Relaxed surfaces of NiCu3 (Cmmm)

Miller indices refer to the conventional cell with roughly a = 2.6 Å, b = 4.1 Å, c = 8.2 Å. A slab's termination, or an adsorbate's site, needn't be the most stable one. Unless it was free, the lattice is the bulk crystal's, which may come from another functional.

A (001) slab with H added as an adsorbate (42 Cu, 1 H and 14 Ni atoms), relaxed in r2SCAN with the first 28 atoms held:
57
Lattice="-4.4371 4.459 0 -6.3299 -2.2295 0 0 0 28.488" pbc="T T F"
Cu -7.327 0 5.843
Cu -4.885 0 5.843
Cu -2.442 0 5.843
Cu 0 0 5.843
Cu -8.325 2.229 5.843
Cu -5.882 2.229 5.843
Cu -3.44 2.229 5.843
Cu -5.607 -1.115 7.903
Cu -3.165 -1.115 7.903
Cu -9.047 1.115 7.903
Cu -6.605 1.115 7.903
Cu -4.162 1.115 7.903
Cu -1.72 1.115 7.903
Cu -5.16 3.344 7.903
Ni -7.327 0 9.927
Ni -4.885 0 9.927
Ni -2.442 0 9.927
Ni 0 0 9.927
Ni -8.325 2.229 9.927
Ni -5.882 2.229 9.927
Ni -3.44 2.229 9.927
Cu -5.607 -1.115 11.954
Cu -3.165 -1.115 11.954
Cu -9.047 1.115 11.954
Cu -6.605 1.115 11.954
Cu -4.162 1.115 11.954
Cu -1.72 1.115 11.954
Cu -5.16 3.344 11.954
Cu -7.723 0.257 14.026
Cu -5.28 0.258 14.025
Cu -2.838 0.257 14.024
Cu -0.396 0.255 14.025
Cu -8.722 2.487 14.021
Cu -6.28 2.485 14.024
Cu -3.837 2.484 14.024
Cu -5.585 -1.123 16.086
Cu -9.025 1.102 16.083
Cu -6.577 1.102 16.098
Cu -4.139 1.094 16.098
Cu -1.693 1.1 16.089
Cu -7.583 3.329 16.086
Cu -5.142 3.32 16.087
Ni -6.878 -0.291 18.116
Ni -4.439 -0.317 18.116
Ni -1.991 -0.295 18.094
Ni -10.315 1.937 18.073
Ni -7.866 1.93 18.09
Ni -5.405 1.943 18.126
Ni -2.975 1.942 18.091
Cu -8.157 0.545 20.136
Cu -5.721 0.542 20.091
Cu -3.29 0.528 20.076
Cu -0.854 0.547 20.073
Cu -9.167 2.761 20.124
Cu -6.705 2.779 20.077
Cu -4.26 2.782 20.13
H -9.372 1.327 21.073

A (001) slab with H added as an adsorbate (42 Cu, 1 H and 14 Ni atoms), relaxed in r2SCAN with the first 28 atoms held:
57
Lattice="-4.4371 4.459 0 -6.3299 -2.2295 0 0 0 28.488" pbc="T T F"
Cu -7.327 0 5.843
Cu -4.885 0 5.843
Cu -2.442 0 5.843
Cu 0 0 5.843
Cu -8.325 2.229 5.843
Cu -5.882 2.229 5.843
Cu -3.44 2.229 5.843
Cu -5.607 -1.115 7.903
Cu -3.165 -1.115 7.903
Cu -9.047 1.115 7.903
Cu -6.605 1.115 7.903
Cu -4.162 1.115 7.903
Cu -1.72 1.115 7.903
Cu -5.16 3.344 7.903
Ni -7.327 0 9.927
Ni -4.885 0 9.927
Ni -2.442 0 9.927
Ni 0 0 9.927
Ni -8.325 2.229 9.927
Ni -5.882 2.229 9.927
Ni -3.44 2.229 9.927
Cu -5.607 -1.115 11.954
Cu -3.165 -1.115 11.954
Cu -9.047 1.115 11.954
Cu -6.605 1.115 11.954
Cu -4.162 1.115 11.954
Cu -1.72 1.115 11.954
Cu -5.16 3.344 11.954
Cu -7.725 0.258 14.023
Cu -5.283 0.256 14.023
Cu -2.84 0.255 14.023
Cu -0.396 0.256 14.026
Cu -8.72 2.488 14.024
Cu -6.278 2.485 14.027
Cu -3.835 2.485 14.023
Cu -5.582 -1.129 16.094
Cu -9.021 1.108 16.086
Cu -6.582 1.098 16.093
Cu -4.145 1.092 16.084
Cu -1.696 1.099 16.084
Cu -7.576 3.325 16.096
Cu -5.133 3.327 16.09
Ni -6.87 -0.303 18.103
Ni -4.414 -0.288 18.109
Ni -1.978 -0.289 18.104
Ni -10.313 1.923 18.11
Ni -7.867 1.919 18.115
Ni -5.419 1.943 18.106
Ni -2.983 1.933 18.06
Cu -8.172 0.527 20.125
Cu -5.736 0.539 20.076
Cu -0.816 0.524 20.088
Cu -3.271 0.551 20.125
Cu -9.147 2.79 20.084
Cu -6.712 2.775 20.08
Cu -4.263 2.761 20.14
H -3.05 1.973 21.08

A (001) slab with C added as an adsorbate (1 C, 12 Cu and 4 Ni atoms), relaxed in RPBE with the first 8 atoms held:
17
Lattice="5.0166 0 0 -2.1051 4.5536 0 0 0 20.4596" pbc="T T F"
Cu 0.728 1.138 5.839
Cu 3.236 1.138 5.839
Cu -0.325 3.415 5.839
Cu 2.184 3.415 5.839
Ni 0 0 7.906
Ni 2.508 0 7.906
Ni -1.053 2.277 7.906
Ni 1.456 2.277 7.906
Cu 1.195 0.84 9.925
Cu 2.626 3.132 9.862
Cu 3.712 0.854 10.088
Cu 0.133 3.102 10.088
Cu 2.273 1.978 11.989
Cu -1.491 3.937 11.989
Cu -0.171 1.713 12.403
Cu 0.956 4.2 12.408
C 1.444 0.681 12.996

A (001) slab with C added as an adsorbate (1 C, 12 Cu and 4 Ni atoms), relaxed in RPBE with the first 8 atoms held:
17
Lattice="5.0166 0 0 -2.1051 4.5536 0 0 0 20.4596" pbc="T T F"
Cu 0.728 1.138 5.839
Cu 3.236 1.138 5.839
Cu -0.325 3.415 5.839
Cu 2.184 3.415 5.839
Ni 0 0 7.906
Ni 2.508 0 7.906
Ni -1.053 2.277 7.906
Ni 1.456 2.277 7.906
Cu 0.728 1.138 9.859
Cu 2.184 3.415 9.925
Cu 3.236 1.138 10.145
Cu -0.325 3.415 10.145
Cu 0.098 0.153 11.996
Cu 1.358 2.124 11.996
Cu 3.804 2.379 12.474
Cu 0.564 4.451 12.474
C 2.184 3.415 13.023

A (001) slab with C added as an adsorbate (1 C, 42 Cu and 14 Ni atoms), relaxed in r2SCAN with the first 28 atoms held:
57
Lattice="-4.4371 4.459 0 -6.3299 -2.2295 0 0 0 28.488" pbc="T T F"
Cu -7.327 0 5.843
Cu -4.885 0 5.843
Cu -2.442 0 5.843
Cu 0 0 5.843
Cu -8.325 2.229 5.843
Cu -5.882 2.229 5.843
Cu -3.44 2.229 5.843
Cu -5.607 -1.115 7.903
Cu -3.165 -1.115 7.903
Cu -9.047 1.115 7.903
Cu -6.605 1.115 7.903
Cu -4.162 1.115 7.903
Cu -1.72 1.115 7.903
Cu -5.16 3.344 7.903
Ni -7.327 0 9.927
Ni -4.885 0 9.927
Ni -2.442 0 9.927
Ni 0 0 9.927
Ni -8.325 2.229 9.927
Ni -5.882 2.229 9.927
Ni -3.44 2.229 9.927
Cu -5.607 -1.115 11.954
Cu -3.165 -1.115 11.954
Cu -9.047 1.115 11.954
Cu -6.605 1.115 11.954
Cu -4.162 1.115 11.954
Cu -1.72 1.115 11.954
Cu -5.16 3.344 11.954
Cu -7.722 0.256 14.034
Cu -5.284 0.262 14.017
Cu -2.847 0.259 14.015
Cu -0.407 0.251 14.025
Cu -8.725 2.484 14.022
Cu -6.278 2.491 14.034
Cu -3.834 2.492 14.033
Cu -5.604 -1.124 16.058
Cu -9.012 1.107 16.108
Cu -6.574 1.115 16.102
Cu -4.149 1.108 16.088
Cu -1.724 1.077 16.089
Cu -7.59 3.337 16.085
Cu -5.138 3.328 16.125
Ni -6.913 -0.31 18.056
Ni -4.451 -0.303 18.062
Ni -2.992 1.931 18.096
Ni -10.293 1.988 18.097
Ni -7.819 1.963 18.12
Ni -2.032 -0.335 18.152
Ni -5.403 1.923 18.153
Cu -5.873 0.255 20.115
Cu -8.157 0.547 20.061
Cu -0.961 0.542 20.075
Cu -9.016 2.787 20.079
Cu -3.44 0.632 20.169
Cu -4.111 3.06 20.152
Cu -6.569 2.697 20.251
C -5.002 1.654 20.823

A (001) slab with C added as an adsorbate (1 C, 42 Cu and 14 Ni atoms), relaxed in r2SCAN with the first 28 atoms held:
57
Lattice="-4.4371 4.459 0 -6.3299 -2.2295 0 0 0 28.488" pbc="T T F"
Cu -7.327 0 5.843
Cu -4.885 0 5.843
Cu -2.442 0 5.843
Cu 0 0 5.843
Cu -8.325 2.229 5.843
Cu -5.882 2.229 5.843
Cu -3.44 2.229 5.843
Cu -5.607 -1.115 7.903
Cu -3.165 -1.115 7.903
Cu -9.047 1.115 7.903
Cu -6.605 1.115 7.903
Cu -4.162 1.115 7.903
Cu -1.72 1.115 7.903
Cu -5.16 3.344 7.903
Ni -7.327 0 9.927
Ni -4.885 0 9.927
Ni -2.442 0 9.927
Ni 0 0 9.927
Ni -8.325 2.229 9.927
Ni -5.882 2.229 9.927
Ni -3.44 2.229 9.927
Cu -5.607 -1.115 11.954
Cu -3.165 -1.115 11.954
Cu -9.047 1.115 11.954
Cu -6.605 1.115 11.954
Cu -4.162 1.115 11.954
Cu -1.72 1.115 11.954
Cu -5.16 3.344 11.954
Cu -7.732 0.262 14.021
Cu -5.289 0.265 14.016
Cu -2.845 0.258 14.029
Cu -0.398 0.268 14.021
Cu -8.72 2.501 14.03
Cu -6.277 2.495 14.033
Cu -3.836 2.497 14.021
Cu -5.597 -1.101 16.087
Cu -9.043 1.13 16.094
Cu -6.619 1.097 16.083
Cu -4.162 1.112 16.069
Cu -1.722 1.117 16.097
Cu -7.574 3.34 16.129
Cu -5.138 3.369 16.088
Ni -6.916 -0.31 18.122
Ni -4.44 -0.329 18.14
Ni -7.89 1.922 18.145
Ni -10.3 2.004 18.119
Ni -5.516 1.986 18.057
Ni -2.971 1.987 18.129
Ni -1.952 -0.268 18.152
C -4.293 1.208 19.114
Cu -6.684 2.737 20.149
Cu -8.096 0.529 20.173
Cu -5.719 0.458 20.209
Cu -0.763 0.545 20.161
Cu -9.11 2.706 20.181
Cu -4.22 2.831 20.195
Cu -3.129 0.473 20.402

A (001) slab with CO added as an adsorbate (1 C, 12 Cu, 4 Ni and 1 O atoms), relaxed in RPBE with the first 8 atoms held:
18
Lattice="5.0166 0 0 -2.1051 4.5536 0 0 0 20.4596" pbc="T T F"
Cu 0 0 5.839
Cu 2.508 0 5.839
Cu -1.053 2.277 5.839
Cu 1.456 2.277 5.839
Cu 0.728 1.138 7.968
Cu 3.236 1.138 7.968
Cu -0.325 3.415 7.968
Cu 2.184 3.415 7.968
Ni 3.926 2.301 10.018
Ni 0.442 4.529 10.018
Ni 0.031 0.049 10.091
Ni 1.425 2.228 10.091
Cu 3.236 1.138 12.046
Cu -0.325 3.415 12.046
Cu 2.184 3.415 12.096
Cu 0.728 1.138 12.289
C 0.728 1.138 14.149
O 0.728 1.138 15.302

A (001) slab with CO2H added as an adsorbate (1 C, 12 Cu, 1 H, 4 Ni and 2 O atoms), relaxed in RPBE with the first 8 atoms held:
20
Lattice="5.0166 0 0 -2.1051 4.5536 0 0 0 20.4596" pbc="T T F"
Cu 0.728 1.138 5.839
Cu 3.236 1.138 5.839
Cu -0.325 3.415 5.839
Cu 2.184 3.415 5.839
Ni 0 0 7.906
Ni 2.508 0 7.906
Ni -1.053 2.277 7.906
Ni 1.456 2.277 7.906
Cu 0.237 1.414 9.957
Cu 2.763 1.468 9.993
Cu -0.816 3.696 9.963
Cu 1.705 3.746 9.976
Cu 1.562 0.601 12.01
Cu 0.479 2.858 11.988
Cu 2.99 2.87 12.128
Cu 4.062 0.626 12.201
C 4.346 0.05 14.081
O 2.738 3.461 14.25
H 3.659 1.607 14.952
O 4.052 0.742 15.193

A (001) slab with CO2H added as an adsorbate (1 C, 12 Cu, 1 H, 4 Ni and 2 O atoms), relaxed in RPBE with the first 8 atoms held:
20
Lattice="5.0166 0 0 -2.1051 4.5536 0 0 0 20.4596" pbc="T T F"
Cu 0 0 5.839
Cu 2.508 0 5.839
Cu -1.053 2.277 5.839
Cu 1.456 2.277 5.839
Cu 0.728 1.138 7.968
Cu 3.236 1.138 7.968
Cu -0.325 3.415 7.968
Cu 2.184 3.415 7.968
Ni 2.057 0.286 10.011
Ni 0.983 2.562 10.032
Ni 3.5 2.576 10.024
Ni 4.559 0.316 10.061
Cu 2.305 1.722 12.019
Cu -1.246 4.003 12.034
Cu 1.264 4.012 12.079
Cu -0.206 1.727 12.21
C -0.005 2.044 14.164
O 0.74 3.201 14.401
O -0.425 1.379 15.086
H 0.838 3.345 15.372

A (001) slab (12 Cu and 4 Ni atoms), relaxed in RPBE with the first 8 atoms held:
16
Lattice="5.0166 0 0 -2.1051 4.5536 0 0 0 20.4596" pbc="T T F"
Cu 0 0 5.839
Cu 2.508 0 5.839
Cu -1.053 2.277 5.839
Cu 1.456 2.277 5.839
Cu 0.728 1.138 7.968
Cu 3.236 1.138 7.968
Cu -0.325 3.415 7.968
Cu 2.184 3.415 7.968
Ni 2.042 0.299 10.034
Ni 4.552 0.297 10.033
Ni 0.992 2.574 10.033
Ni 3.502 2.572 10.033
Cu -0.207 1.736 12.087
Cu 2.301 1.738 12.087
Cu -1.261 4.013 12.087
Cu 1.247 4.015 12.085

A (001) slab with N added as an adsorbate (42 Cu, 1 N and 14 Ni atoms), relaxed in r2SCAN with the first 28 atoms held:
57
Lattice="-4.4371 4.459 0 -6.3299 -2.2295 0 0 0 28.488" pbc="T T F"
Cu -5.607 -1.115 5.842
Cu -3.165 -1.115 5.842
Cu -9.047 1.115 5.842
Cu -6.605 1.115 5.842
Cu -4.162 1.115 5.842
Cu -1.72 1.115 5.842
Cu -5.16 3.344 5.842
Ni -7.327 0 7.847
Ni -4.885 0 7.847
Ni -2.442 0 7.847
Ni 0 0 7.847
Ni -8.325 2.229 7.847
Ni -5.882 2.229 7.847
Ni -3.44 2.229 7.847
Cu -5.607 -1.115 9.874
Cu -3.165 -1.115 9.874
Cu -9.047 1.115 9.874
Cu -6.605 1.115 9.874
Cu -4.162 1.115 9.874
Cu -1.72 1.115 9.874
Cu -5.16 3.344 9.874
Cu -7.327 0 11.954
Cu -4.885 0 11.954
Cu -2.442 0 11.954
Cu 0 0 11.954
Cu -8.325 2.229 11.954
Cu -5.882 2.229 11.954
Cu -3.44 2.229 11.954
Cu -5.991 -0.869 14.027
Cu -3.548 -0.869 14.029
Cu -9.43 1.364 14.026
Cu -6.99 1.361 14.022
Cu -4.541 1.364 14.029
Cu -2.103 1.363 14.027
Cu -5.543 3.592 14.02
Ni -7.296 -0.025 16.044
Ni -4.851 -0.027 16.04
Ni -2.407 -0.025 16.039
Ni -10.737 2.203 16.047
Ni -5.847 2.206 16.03
Ni -8.293 2.198 16.051
Ni -3.391 2.225 16.053
Cu -6.134 0.804 18.039
Cu -3.686 0.821 18.021
Cu -4.705 3.025 18.047
Cu -5.167 -1.414 18.068
Cu -8.536 0.848 18.111
Cu -1.256 0.824 18.06
Cu -7.166 3.031 18.056
Cu -2.429 -0.028 20.049
Cu -5.991 2.2 20.06
Cu -3.312 2.201 20.059
Cu -7.164 -0.081 20.23
Cu -4.716 0.232 20.151
Cu -4.581 4.173 20.182
Cu -8.463 2.265 20.266
N -5.602 -1.129 20.913

A (001) slab with N added as an adsorbate (42 Cu, 1 N and 14 Ni atoms), relaxed in r2SCAN with the first 28 atoms held:
57
Lattice="-4.4371 4.459 0 -6.3299 -2.2295 0 0 0 28.488" pbc="T T F"
Cu -7.327 0 5.843
Cu -4.885 0 5.843
Cu -2.442 0 5.843
Cu 0 0 5.843
Cu -8.325 2.229 5.843
Cu -5.882 2.229 5.843
Cu -3.44 2.229 5.843
Cu -5.607 -1.115 7.903
Cu -3.165 -1.115 7.903
Cu -9.047 1.115 7.903
Cu -6.605 1.115 7.903
Cu -4.162 1.115 7.903
Cu -1.72 1.115 7.903
Cu -5.16 3.344 7.903
Ni -7.327 0 9.927
Ni -4.885 0 9.927
Ni -2.442 0 9.927
Ni 0 0 9.927
Ni -8.325 2.229 9.927
Ni -5.882 2.229 9.927
Ni -3.44 2.229 9.927
Cu -5.607 -1.115 11.954
Cu -3.165 -1.115 11.954
Cu -9.047 1.115 11.954
Cu -6.605 1.115 11.954
Cu -4.162 1.115 11.954
Cu -1.72 1.115 11.954
Cu -5.16 3.344 11.954
Cu -7.733 0.26 14.027
Cu -5.29 0.261 14.022
Cu -2.845 0.263 14.028
Cu -0.405 0.261 14.02
Cu -8.73 2.492 14.022
Cu -6.291 2.492 14.017
Cu -3.841 2.493 14.025
Cu -5.604 -1.121 16.094
Cu -9.024 1.123 16.096
Cu -6.596 1.112 16.085
Cu -4.149 1.103 16.086
Cu -1.705 1.101 16.1
Cu -7.602 3.332 16.096
Cu -5.153 3.33 16.077
Ni -4.481 -0.269 18.101
Ni -2.059 -0.301 18.117
Ni -6.897 -0.247 18.105
Ni -10.356 1.929 18.091
Ni -5.458 1.945 18.083
Ni -3.001 1.964 18.071
Ni -7.863 1.993 18.16
Cu -5.725 -1.353 20.146
Cu -8.945 1.088 20.071
Cu -1.708 1.098 20.053
Cu -4.019 1.319 20.13
Cu -5.254 3.328 20.067
Cu -6.449 1.037 20.222
Cu -3.306 -1.052 20.267
N -4.899 0.005 20.985

A (001) slab with N added as an adsorbate (42 Cu, 1 N and 14 Ni atoms), relaxed in r2SCAN with the first 28 atoms held:
57
Lattice="-4.4371 4.459 0 -6.3299 -2.2295 0 0 0 28.488" pbc="T T F"
Cu -5.607 -1.115 5.842
Cu -3.165 -1.115 5.842
Cu -9.047 1.115 5.842
Cu -6.605 1.115 5.842
Cu -4.162 1.115 5.842
Cu -1.72 1.115 5.842
Cu -5.16 3.344 5.842
Ni -7.327 0 7.847
Ni -4.885 0 7.847
Ni -2.442 0 7.847
Ni 0 0 7.847
Ni -8.325 2.229 7.847
Ni -5.882 2.229 7.847
Ni -3.44 2.229 7.847
Cu -5.607 -1.115 9.874
Cu -3.165 -1.115 9.874
Cu -9.047 1.115 9.874
Cu -6.605 1.115 9.874
Cu -4.162 1.115 9.874
Cu -1.72 1.115 9.874
Cu -5.16 3.344 9.874
Cu -7.327 0 11.954
Cu -4.885 0 11.954
Cu -2.442 0 11.954
Cu 0 0 11.954
Cu -8.325 2.229 11.954
Cu -5.882 2.229 11.954
Cu -3.44 2.229 11.954
Cu -3.157 -1.109 13.991
Cu -9.049 1.095 14.017
Cu -6.602 1.135 14.017
Cu -1.728 1.109 13.991
Cu -5.607 -1.115 14.095
Cu -4.18 1.096 14.08
Cu -5.142 3.363 14.08
Ni -7.338 0.003 15.982
Ni -2.442 0 16.003
Ni -8.314 2.227 15.982
Ni -5.869 2.236 16.077
Ni -3.453 2.223 16.077
Ni -6.306 -2.195 16.182
Ni -4.909 -0.035 16.182
Cu -9.027 1.149 18.014
Cu -6.625 1.08 18.014
Cu -1.721 1.15 17.989
Cu -7.601 3.309 17.989
Cu -4.166 1.103 18.168
Cu -5.156 3.356 18.168
Cu -5.607 -1.115 18.38
Cu -2.442 0 19.972
Cu -6.055 2.192 20.092
Cu -3.267 2.267 20.092
Cu -7.191 -0.042 20.169
Cu -8.461 2.271 20.169
N -5.607 -1.115 20.471
Cu -4.647 0.407 20.578
Cu -4.675 4.052 20.578

A (001) slab (6 Cu and 2 Ni atoms, net moment 0.7 μB), relaxed in r2SCAN with the first 4 atoms held:
8
Lattice="2.4453 0 0 -1.0218 2.2215 0 0 0 28.5501" pbc="T T F"
Cu 0 0 5.846
Cu 0.712 1.111 7.912
Ni 0 0 9.944
Cu 0.712 1.111 11.982
Cu 0 0 14.068
Cu 0.712 1.111 16.154
Ni 0 0 18.191
Cu 0.712 1.111 20.208

A (001) slab with H added as an adsorbate (42 Cu, 1 H and 14 Ni atoms, net moment 4.7 μB), relaxed in r2SCAN with the first 28 atoms held:
57
Lattice="-4.4888 4.4431 0 -6.314 -2.2215 0 0 0 28.5501" pbc="T T F"
Cu -7.336 0 5.846
Cu -4.891 0 5.846
Cu -2.445 0 5.846
Cu 0 0 5.846
Cu -8.358 2.222 5.846
Cu -5.912 2.222 5.846
Cu -3.467 2.222 5.846
Cu -5.602 -1.111 7.912
Cu -3.157 -1.111 7.912
Cu -9.069 1.111 7.912
Cu -6.624 1.111 7.912
Cu -4.179 1.111 7.912
Cu -1.734 1.111 7.912
Cu -5.201 3.332 7.912
Ni -7.336 0 9.944
Ni -4.891 0 9.944
Ni -2.445 0 9.944
Ni 0 0 9.944
Ni -8.358 2.222 9.944
Ni -5.912 2.222 9.944
Ni -3.467 2.222 9.944
Cu -5.602 -1.111 11.982
Cu -3.157 -1.111 11.982
Cu -9.069 1.111 11.982
Cu -6.624 1.111 11.982
Cu -4.179 1.111 11.982
Cu -1.734 1.111 11.982
Cu -5.201 3.332 11.982
Cu -6.94 -0.255 14.052
Cu -4.492 -0.253 14.051
Cu -2.05 -0.253 14.057
Cu -10.408 1.969 14.054
Cu -7.963 1.967 14.06
Cu -5.518 1.968 14.055
Cu -3.072 1.97 14.059
Cu -5.601 -1.105 16.119
Cu -3.164 -1.11 16.127
Cu -9.078 1.117 16.141
Cu -6.637 1.108 16.128
Cu -4.186 1.119 16.123
Cu -1.735 1.12 16.124
Cu -5.205 3.336 16.124
Ni -5.322 0.279 18.144
Ni -2.875 0.278 18.128
Ni -0.422 0.276 18.135
Ni -6.338 2.502 18.138
Ni -7.777 0.253 18.169
Ni -8.765 2.51 18.176
Ni -3.911 2.501 18.169
Cu -5.574 -1.11 20.138
Cu -6.619 1.09 20.138
Cu -4.18 1.11 20.141
Cu -9.054 1.105 20.154
Cu -1.723 1.095 20.194
Cu -7.617 3.335 20.197
Cu -5.182 3.331 20.192
H -1.899 -0.342 21.144

A (001) slab with H added as an adsorbate (42 Cu, 1 H and 14 Ni atoms, net moment 4.4 μB), relaxed in r2SCAN with the first 28 atoms held:
57
Lattice="-4.4888 4.4431 0 -6.314 -2.2215 0 0 0 28.5501" pbc="T T F"
Cu -5.602 -1.111 5.842
Cu -3.157 -1.111 5.842
Cu -9.069 1.111 5.842
Cu -6.624 1.111 5.842
Cu -4.179 1.111 5.842
Cu -1.734 1.111 5.842
Cu -5.201 3.332 5.842
Ni -7.336 0 7.859
Ni -4.891 0 7.859
Ni -2.445 0 7.859
Ni 0 0 7.859
Ni -8.358 2.222 7.859
Ni -5.912 2.222 7.859
Ni -3.467 2.222 7.859
Cu -5.602 -1.111 9.896
Cu -3.157 -1.111 9.896
Cu -9.069 1.111 9.896
Cu -6.624 1.111 9.896
Cu -4.179 1.111 9.896
Cu -1.734 1.111 9.896
Cu -5.201 3.332 9.896
Cu -7.336 0 11.982
Cu -4.891 0 11.982
Cu -2.445 0 11.982
Cu 0 0 11.982
Cu -8.358 2.222 11.982
Cu -5.912 2.222 11.982
Cu -3.467 2.222 11.982
Cu -5.179 -1.381 14.058
Cu -8.648 0.84 14.061
Cu -6.2 0.842 14.057
Cu -3.752 0.841 14.057
Cu -1.307 0.838 14.056
Cu -7.224 3.061 14.057
Cu -4.778 3.057 14.056
Ni -7.353 0.01 16.069
Ni -4.9 0.019 16.072
Ni -2.463 0.006 16.08
Ni -0.017 0.001 16.071
Ni -8.372 2.231 16.082
Ni -5.929 2.238 16.086
Ni -3.484 2.229 16.091
Cu -6.065 -0.812 18.057
Cu -3.628 -0.821 18.097
Cu -9.533 1.42 18.108
Cu -7.088 1.398 18.098
Cu -4.656 1.398 18.109
Cu -2.191 1.411 18.095
Cu -5.657 3.647 18.107
Cu -8.256 0.595 20.127
Cu -3.324 0.583 20.12
Cu -6.814 2.797 20.116
Cu -4.382 2.775 20.133
Cu -4.771 -1.634 20.192
Cu -5.796 0.566 20.185
Cu -0.885 0.591 20.181
H -5.979 -0.867 21.151

A (001) slab with H added as an adsorbate (42 Cu, 1 H and 14 Ni atoms, net moment 4.6 μB), relaxed in r2SCAN with the first 28 atoms held:
57
Lattice="-4.4888 4.4431 0 -6.314 -2.2215 0 0 0 28.5501" pbc="T T F"
Cu -7.336 0 5.846
Cu -4.891 0 5.846
Cu -2.445 0 5.846
Cu 0 0 5.846
Cu -8.358 2.222 5.846
Cu -5.912 2.222 5.846
Cu -3.467 2.222 5.846
Cu -5.602 -1.111 7.912
Cu -3.157 -1.111 7.912
Cu -9.069 1.111 7.912
Cu -6.624 1.111 7.912
Cu -4.179 1.111 7.912
Cu -1.734 1.111 7.912
Cu -5.201 3.332 7.912
Ni -7.336 0 9.944
Ni -4.891 0 9.944
Ni -2.445 0 9.944
Ni 0 0 9.944
Ni -8.358 2.222 9.944
Ni -5.912 2.222 9.944
Ni -3.467 2.222 9.944
Cu -5.602 -1.111 11.982
Cu -3.157 -1.111 11.982
Cu -9.069 1.111 11.982
Cu -6.624 1.111 11.982
Cu -4.179 1.111 11.982
Cu -1.734 1.111 11.982
Cu -5.201 3.332 11.982
Cu -7.333 -0.001 14.071
Cu -4.891 0 14.069
Cu -2.448 0.001 14.071
Cu -8.357 2.222 14.072
Cu -5.913 2.221 14.072
Cu -3.466 2.223 14.069
Cu -4.49 4.441 14.069
Cu -5.608 -1.12 16.144
Cu -4.173 1.12 16.144
Cu -3.159 -1.11 16.159
Cu -9.068 1.109 16.162
Cu -6.622 1.11 16.159
Cu -1.734 1.111 16.155
Cu -5.202 3.334 16.162
Ni -4.891 0 18.136
Ni -6.301 -2.207 18.208
Ni -7.339 0.008 18.197
Ni -2.442 -0.008 18.197
Ni -8.344 2.228 18.203
Ni -5.925 2.215 18.203
Ni -3.48 2.207 18.208
Cu -5.595 -1.103 20.221
Cu -9.07 1.101 20.2
Cu -6.628 1.113 20.245
Cu -4.186 1.103 20.221
Cu -1.734 1.111 20.199
Cu -7.642 3.33 20.245
Cu -5.2 3.342 20.2
H -4.891 0 21.243

A (001) slab (42 Cu and 14 Ni atoms, net moment 4.1 μB), relaxed in r2SCAN with the first 28 atoms held:
56
Lattice="-4.4888 4.4431 0 -6.314 -2.2215 0 0 0 28.5501" pbc="T T F"
Cu -5.602 -1.111 5.842
Cu -3.157 -1.111 5.842
Cu -9.069 1.111 5.842
Cu -6.624 1.111 5.842
Cu -4.179 1.111 5.842
Cu -1.734 1.111 5.842
Cu -5.201 3.332 5.842
Ni -7.336 0 7.859
Ni -4.891 0 7.859
Ni -2.445 0 7.859
Ni 0 0 7.859
Ni -8.358 2.222 7.859
Ni -5.912 2.222 7.859
Ni -3.467 2.222 7.859
Cu -5.602 -1.111 9.896
Cu -3.157 -1.111 9.896
Cu -9.069 1.111 9.896
Cu -6.624 1.111 9.896
Cu -4.179 1.111 9.896
Cu -1.734 1.111 9.896
Cu -5.201 3.332 9.896
Cu -7.336 0 11.982
Cu -4.891 0 11.982
Cu -2.445 0 11.982
Cu 0 0 11.982
Cu -8.358 2.222 11.982
Cu -5.912 2.222 11.982
Cu -3.467 2.222 11.982
Cu -5.178 -1.382 14.057
Cu -8.645 0.839 14.057
Cu -6.2 0.84 14.057
Cu -3.754 0.839 14.057
Cu -1.309 0.839 14.057
Cu -7.222 3.061 14.057
Cu -4.776 3.061 14.057
Ni -7.351 0.01 16.077
Ni -4.906 0.01 16.077
Ni -2.461 0.01 16.076
Ni -0.016 0.01 16.077
Ni -8.373 2.232 16.076
Ni -5.928 2.232 16.076
Ni -3.483 2.232 16.076
Cu -6.071 -0.81 18.093
Cu -3.625 -0.81 18.091
Cu -9.538 1.412 18.091
Cu -7.092 1.412 18.091
Cu -4.647 1.412 18.091
Cu -2.202 1.412 18.091
Cu -5.669 3.634 18.091
Cu -4.787 -1.632 20.131
Cu -8.254 0.589 20.133
Cu -5.809 0.59 20.131
Cu -3.364 0.589 20.133
Cu -0.918 0.589 20.131
Cu -6.83 2.811 20.133
Cu -4.385 2.811 20.133

A (001) slab (42 Cu and 14 Ni atoms, net moment 4.3 μB), relaxed in r2SCAN with the first 28 atoms held:
56
Lattice="-4.4888 4.4431 0 -6.314 -2.2215 0 0 0 28.5501" pbc="T T F"
Cu -7.336 0 5.846
Cu -4.891 0 5.846
Cu -2.445 0 5.846
Cu 0 0 5.846
Cu -8.358 2.222 5.846
Cu -5.912 2.222 5.846
Cu -3.467 2.222 5.846
Cu -5.602 -1.111 7.912
Cu -3.157 -1.111 7.912
Cu -9.069 1.111 7.912
Cu -6.624 1.111 7.912
Cu -4.179 1.111 7.912
Cu -1.734 1.111 7.912
Cu -5.201 3.332 7.912
Ni -7.336 0 9.944
Ni -4.891 0 9.944
Ni -2.445 0 9.944
Ni 0 0 9.944
Ni -8.358 2.222 9.944
Ni -5.912 2.222 9.944
Ni -3.467 2.222 9.944
Cu -5.602 -1.111 11.982
Cu -3.157 -1.111 11.982
Cu -9.069 1.111 11.982
Cu -6.624 1.111 11.982
Cu -4.179 1.111 11.982
Cu -1.734 1.111 11.982
Cu -5.201 3.332 11.982
Cu -6.908 -0.274 14.056
Cu -4.463 -0.274 14.056
Cu -2.018 -0.274 14.055
Cu -10.375 1.947 14.056
Cu -7.93 1.947 14.056
Cu -5.485 1.947 14.056
Cu -3.04 1.948 14.056
Cu -5.611 -1.105 16.127
Cu -3.166 -1.105 16.126
Cu -9.079 1.117 16.128
Cu -6.634 1.116 16.127
Cu -4.188 1.117 16.126
Cu -1.743 1.117 16.126
Cu -5.21 3.338 16.126
Ni -7.781 0.286 18.149
Ni -5.335 0.286 18.149
Ni -2.89 0.286 18.147
Ni -0.444 0.286 18.147
Ni -8.802 2.508 18.149
Ni -6.357 2.508 18.147
Ni -3.912 2.507 18.149
Cu -5.212 3.343 20.15
Cu -5.615 -1.1 20.153
Cu -3.168 -1.099 20.15
Cu -9.081 1.122 20.152
Cu -6.635 1.123 20.152
Cu -4.19 1.122 20.153
Cu -1.745 1.121 20.15
